Relaxed structures: Fm-3m Pt(100) on Fm-3m CrN(100)

9 cells of Pt(100) on 4 of CrN(100), with [01-1] along [001]; the film is strained by +1.1% and −2.3% in the plane and +1.2% along its normal. The learned potential PET-MAD placed the film on the substrate, for up to three pairs of terminations. DFT then relaxed up to 6 Å on each side of the interface, with the rest of the substrate held and the rest of the film rigid, and the same atoms of each slab alone.

The interface (Cr88N88Pt54), relaxed in r2SCAN+rVV10:
230
Lattice="5.9706 5.7655 0 -5.9706 5.7655 0 0 0 46.08" pbc="T T F"
Cr 0 1.839 6.591
N -1.493 3.28 6.591
N 1.493 3.28 6.591
Cr -2.985 4.722 6.591
Cr 0 4.722 6.591
Cr 2.985 4.721 6.591
N -4.478 6.163 6.591
N -1.493 6.163 6.591
N 1.493 6.163 6.591
N 4.478 6.163 6.591
Cr -2.985 7.604 6.591
Cr 0 7.604 6.591
Cr 2.985 7.604 6.591
N -1.493 9.046 6.591
N 1.493 9.046 6.591
Cr 0 10.487 6.591
N 0 1.943 8.663
Cr -1.493 3.385 8.663
Cr 1.493 3.385 8.663
N -2.985 4.826 8.663
N 0 4.826 8.663
N 2.985 4.826 8.663
Cr -4.478 6.267 8.663
Cr -1.493 6.267 8.663
Cr 1.493 6.267 8.663
Cr 4.478 6.267 8.663
N -2.985 7.709 8.663
N 0 7.709 8.663
N 2.985 7.709 8.663
Cr -1.493 9.15 8.663
Cr 1.493 9.15 8.663
N 0 10.591 8.663
Cr 0 2.048 10.736
N -1.493 3.489 10.736
N 1.493 3.489 10.736
Cr -2.985 4.93 10.736
Cr 0 4.93 10.736
Cr 2.985 4.93 10.736
N -4.478 6.372 10.736
N -1.493 6.372 10.736
N 1.493 6.372 10.736
N 4.478 6.372 10.736
Cr -2.985 7.813 10.736
Cr 0 7.813 10.736
Cr 2.985 7.813 10.736
N -1.493 9.254 10.736
N 1.493 9.254 10.736
Cr 0 10.696 10.736
N 0 2.152 12.808
Cr -1.493 3.593 12.808
Cr 1.493 3.593 12.808
N -2.985 5.035 12.808
N 0 5.035 12.808
N 2.985 5.035 12.808
Cr -4.478 6.476 12.808
Cr -1.493 6.476 12.808
Cr 1.493 6.476 12.808
Cr 4.478 6.476 12.808
N -2.985 7.918 12.808
N 0 7.918 12.808
N 2.985 7.918 12.808
Cr -1.493 9.359 12.808
Cr 1.493 9.359 12.808
N 0 10.8 12.808
Cr 0 2.256 14.88
N -1.493 3.698 14.88
N 1.493 3.698 14.88
Cr -2.985 5.139 14.88
Cr 0 5.139 14.88
Cr 2.985 5.139 14.88
N -4.478 6.581 14.88
N -1.493 6.581 14.88
N 1.493 6.581 14.88
N 4.478 6.58 14.88
Cr -2.985 8.022 14.88
Cr 0 8.022 14.88
Cr 2.985 8.022 14.88
N -1.493 9.463 14.88
N 1.493 9.463 14.88
Cr 0 10.905 14.88
N 0 2.361 16.953
Cr -1.493 3.802 16.953
Cr 1.493 3.802 16.953
N -2.985 5.244 16.953
N 0 5.244 16.953
N 2.985 5.244 16.953
Cr -4.478 6.685 16.953
Cr -1.493 6.685 16.953
Cr 1.493 6.685 16.953
Cr 4.478 6.685 16.953
N -2.985 8.126 16.953
N 0 8.126 16.953
N 2.985 8.126 16.953
Cr -1.493 9.568 16.953
Cr 1.493 9.568 16.953
N 0 11.009 16.953
Cr 0 2.465 19.025
N -1.493 3.907 19.025
N 1.493 3.907 19.025
Cr -2.985 5.348 19.025
Cr 0 5.348 19.025
Cr 2.985 5.348 19.025
N -4.478 6.789 19.025
N -1.493 6.789 19.025
N 1.493 6.789 19.025
N 4.478 6.789 19.025
Cr -2.985 8.231 19.025
Cr 0 8.231 19.025
Cr 2.985 8.231 19.025
N -1.493 9.672 19.025
N 1.493 9.672 19.025
Cr 0 11.113 19.025
N 0 2.57 21.097
Cr -1.493 4.011 21.097
Cr 1.493 4.011 21.097
N -2.985 5.452 21.097
N 0 5.452 21.097
N 2.985 5.452 21.097
Cr -4.478 6.894 21.097
Cr -1.493 6.894 21.097
Cr 1.493 6.894 21.097
Cr 4.478 6.894 21.097
N -2.985 8.335 21.097
N 0 8.335 21.097
N 2.985 8.335 21.097
Cr -1.493 9.776 21.097
Cr 1.493 9.776 21.097
N 0 11.218 21.097
N 1.493 4.114 23.1
N -1.493 6.998 23.126
N 4.479 6.998 23.126
Cr -0.006 2.673 23.152
N -1.497 4.112 23.179
Cr -2.985 5.557 23.173
Cr 0.001 5.558 23.152
Cr 2.985 5.558 23.152
N -4.478 6.99 23.184
N 1.493 6.998 23.177
Cr -2.979 8.438 23.152
Cr 0 8.436 23.174
Cr 2.986 8.437 23.174
N -1.488 9.878 23.179
N 1.493 9.879 23.194
Cr 0.001 11.323 23.173
N 0 2.775 25.216
Cr -1.493 4.229 25.226
Cr 1.493 4.239 25.165
N -0.006 5.664 25.213
N 2.992 5.664 25.213
Cr -4.477 7.122 25.226
Cr -1.489 7.112 25.224
Cr 1.493 7.107 25.218
Cr 4.476 7.112 25.224
N -2.983 8.541 25.216
Cr -1.491 9.995 25.225
N -2.988 5.655 25.27
N 0.011 8.549 25.264
N 2.976 8.549 25.264
Cr 1.494 9.994 25.264
N 0.005 11.42 25.27
N 1.494 4.325 27.089
N -1.489 1.442 27.195
Cr 0.019 2.904 27.227
Cr 2.969 2.904 27.227
Cr 0.011 5.763 27.221
Cr 2.977 5.763 27.221
N -1.494 7.208 27.195
Cr -0.022 0.049 27.346
Cr -2.95 2.873 27.341
Cr -2.961 5.814 27.346
Cr -0.033 8.638 27.341
N 1.494 1.471 27.395
N -1.454 4.31 27.393
N 4.442 4.31 27.394
N 1.494 7.152 27.383
N 1.494 10.079 27.439
Pt 1.496 2.285 29.398
Pt -0.63 4.35 29.411
Pt 3.625 4.35 29.41
Pt 1.496 6.392 29.389
Pt -4.469 4.319 29.529
Pt -0.478 0.48 29.865
Pt -2.46 2.389 29.856
Pt -2.492 6.251 29.863
Pt -0.51 8.16 29.858
Pt 1.5 4.326 31.202
Pt -0.404 6.137 31.649
Pt 3.406 6.134 31.649
Pt -0.395 2.503 31.653
Pt -2.492 4.314 31.724
Pt -4.468 6.24 31.71
Pt 1.503 8.155 31.69
Pt -2.574 8.271 31.653
Pt -0.474 10.08 31.727
Pt -0.495 0.492 33.621
Pt 1.503 2.432 33.636
Pt 1.503 6.199 33.629
Pt -2.468 6.258 33.62
Pt -0.494 8.134 33.617
Pt 3.502 8.133 33.616
Pt -0.47 4.316 33.654
Pt 3.477 4.316 33.656
Pt 1.504 10.074 33.685
Pt -0.486 2.391 35.612
Pt -2.477 4.313 35.612
Pt 1.504 4.313 35.612
Pt -4.467 6.235 35.612
Pt -0.486 6.235 35.612
Pt 3.494 6.235 35.612
Pt -2.477 8.157 35.612
Pt 1.504 8.157 35.612
Pt -0.486 10.079 35.612
Pt 1.502 2.391 37.594
Pt -0.488 4.313 37.594
Pt 3.493 4.313 37.594
Pt -2.478 6.235 37.594
Pt 1.502 6.235 37.594
Pt 5.483 6.235 37.594
Pt -0.488 8.157 37.594
Pt 3.493 8.157 37.594
Pt 1.502 10.079 37.594
Pt -0.489 2.392 39.526
Pt -2.479 4.314 39.526
Pt 1.501 4.314 39.526
Pt -4.47 6.236 39.526
Pt -0.489 6.236 39.526
Pt 3.491 6.236 39.526
Pt -2.479 8.158 39.526
Pt 1.501 8.158 39.526
Pt -0.489 10.08 39.526

The strained slab of Fm-3m Pt(100) alone (Pt54), relaxed in r2SCAN+rVV10:
54
Lattice="5.9706 5.7655 0 -5.9706 5.7655 0 0 0 23.04" pbc="T T F"
Pt -0.469 0.461 6.621
Pt -2.459 2.383 6.621
Pt 1.521 2.382 6.621
Pt -4.45 4.304 6.621
Pt -0.468 4.304 6.621
Pt 3.512 4.304 6.621
Pt -2.459 6.226 6.621
Pt 1.522 6.226 6.621
Pt -0.469 8.147 6.621
Pt -0.468 2.383 8.568
Pt -2.458 4.304 8.568
Pt 1.522 4.304 8.568
Pt -4.449 6.226 8.568
Pt -0.468 6.226 8.568
Pt 3.512 6.226 8.568
Pt -2.458 8.148 8.568
Pt 1.522 8.148 8.568
Pt -0.468 10.07 8.568
Pt -0.467 0.461 10.538
Pt -2.457 2.382 10.538
Pt 1.523 2.382 10.538
Pt -4.448 4.304 10.538
Pt -0.467 4.304 10.538
Pt 3.513 4.304 10.538
Pt -2.458 6.226 10.538
Pt 1.523 6.226 10.538
Pt -0.467 8.148 10.538
Pt -0.466 2.382 12.508
Pt -2.456 4.304 12.508
Pt 1.524 4.304 12.508
Pt -4.446 6.226 12.508
Pt -0.466 6.226 12.508
Pt 3.514 6.226 12.508
Pt -2.456 8.148 12.508
Pt 1.524 8.148 12.508
Pt -0.466 10.07 12.508
Pt -0.468 0.461 14.489
Pt -2.458 2.382 14.489
Pt 1.523 2.382 14.489
Pt -4.448 4.304 14.489
Pt -0.468 4.304 14.489
Pt 3.513 4.304 14.489
Pt -2.458 6.226 14.489
Pt 1.523 6.226 14.489
Pt -0.468 8.148 14.489
Pt -0.469 2.383 16.422
Pt -2.459 4.305 16.422
Pt 1.521 4.305 16.422
Pt -4.449 6.227 16.422
Pt -0.469 6.227 16.422
Pt 3.512 6.227 16.422
Pt -2.459 8.149 16.422
Pt 1.521 8.149 16.422
Pt -0.469 10.071 16.422
